Relaxed surfaces of MgTi2N3 (C2/m)

Miller indices refer to the conventional cell with roughly a = 15.6 Å, b = 3.0 Å, c = 5.2 Å, beta = 109.2°. A slab's termination, or an adsorbate's site, needn't be the most stable one. Unless it was free, the lattice is the bulk crystal's, which may come from another functional.

A (311) slab (10 Mg, 30 N and 20 Ti atoms), relaxed in r2SCAN:
60
Lattice="6.0151 0 0 0.0145 9.0065 0 0 0 23.3193" pbc="T T F"
N 5.9 3.003 7.324
Mg 1.518 4.474 7.347
N 6.008 8.925 7.345
Mg 1.475 1.5 7.363
N 3.109 3.005 7.425
N 6.005 6.037 7.413
N 3.059 6.053 7.421
N 3.075 8.973 7.419
Ti 4.491 1.563 7.524
Ti 1.503 7.489 7.548
Ti 4.552 7.541 7.535
Ti 4.564 4.498 7.554
N 4.455 1.515 9.454
Mg 0.041 2.972 9.528
N 4.535 4.515 9.512
Ti 3.031 5.995 9.55
N 1.538 7.519 9.515
N 4.517 7.494 9.465
Ti 2.948 0.04 9.555
Mg 6.013 0.057 9.562
N 1.588 1.512 9.569
Ti 2.967 3.028 9.587
N 1.546 4.524 9.556
Ti 0.093 5.987 9.568
N 2.986 0.025 11.61
N 3.055 3.03 11.644
N 3.035 6.004 11.622
Ti 1.538 7.501 11.593
N 0.092 0.013 11.71
Ti 1.554 1.543 11.726
Mg 4.56 1.483 11.653
N 0.057 3.04 11.697
Ti 1.546 4.522 11.66
Ti 4.554 4.522 11.66
N 0.037 6.014 11.675
Mg 4.547 7.561 11.666
Ti 0.125 6.016 13.733
N 1.554 1.526 13.804
Ti 0.061 3.049 13.77
Ti 2.999 3.057 13.751
N 1.546 4.521 13.764
N 4.572 4.53 13.807
Mg 3.051 6.072 13.791
N 1.504 7.532 13.75
Ti 0.144 9.005 13.765
Mg 3.095 8.987 13.757
N 4.59 1.55 13.854
N 4.652 7.529 13.866
Ti 4.555 1.503 15.785
Ti 1.589 1.556 15.771
Ti 4.543 4.546 15.765
Ti 4.617 7.481 15.795
N 0.017 0.071 15.9
N 0.033 2.991 15.898
N 3.102 3.007 15.906
N 5.998 6.04 15.894
N 3.099 0.12 15.974
Mg 1.574 4.57 15.972
N 3.207 6.041 15.996
Mg 1.617 7.544 15.957

A (30-1) slab (10 Mg, 30 N and 20 Ti atoms), relaxed in r2SCAN:
60
Lattice="2.9983 0 0 0 18.0975 0 0 0 23.2986" pbc="T T F"
Mg 1.499 7.54 7.333
Mg 1.499 13.623 7.332
N 0 15.258 7.307
N 0 0.053 7.402
N 0 3.013 7.391
N 0 5.92 7.413
N 0 9.14 7.42
N 0 11.976 7.426
Ti 1.499 10.559 7.537
Ti 1.499 16.608 7.519
Ti 1.499 1.524 7.569
Ti 1.499 4.522 7.564
N 1.499 1.487 9.528
N 1.499 4.592 9.469
N 1.499 7.549 9.516
N 1.499 10.573 9.472
N 1.499 13.508 9.539
Mg 0 15.062 9.474
N 1.499 16.635 9.498
Ti 0 0.012 9.559
Mg 0 3.058 9.6
Ti 0 6.121 9.568
Ti 0 8.982 9.57
Ti 0 12.149 9.552
Ti 1.499 1.45 11.628
Mg 1.499 4.489 11.643
Ti 1.499 7.535 11.649
N 0 9.018 11.648
N 0 12.13 11.575
N 0 15.085 11.638
Ti 1.499 16.584 11.649
N 0 2.941 11.724
N 0 6.052 11.65
Mg 1.499 10.582 11.655
Ti 1.499 13.621 11.671
N 0 18.083 11.661
Ti 0 2.922 13.746
Ti 0 6.089 13.729
Ti 0 8.949 13.731
Mg 0 12.012 13.698
Ti 0 15.059 13.74
Mg 0 0.008 13.824
N 1.499 1.563 13.76
N 1.499 4.497 13.826
N 1.499 7.522 13.782
N 1.499 10.479 13.83
N 1.499 13.584 13.771
N 1.499 16.533 13.8
Ti 1.499 10.548 15.734
Ti 1.499 13.547 15.729
Ti 1.499 4.511 15.762
Ti 1.499 16.56 15.779
N 0 3.094 15.872
N 0 5.93 15.878
N 0 9.151 15.886
N 0 12.057 15.907
N 0 15.018 15.897
Mg 1.499 1.447 15.967
Mg 1.499 7.531 15.965
N 0 17.91 15.991
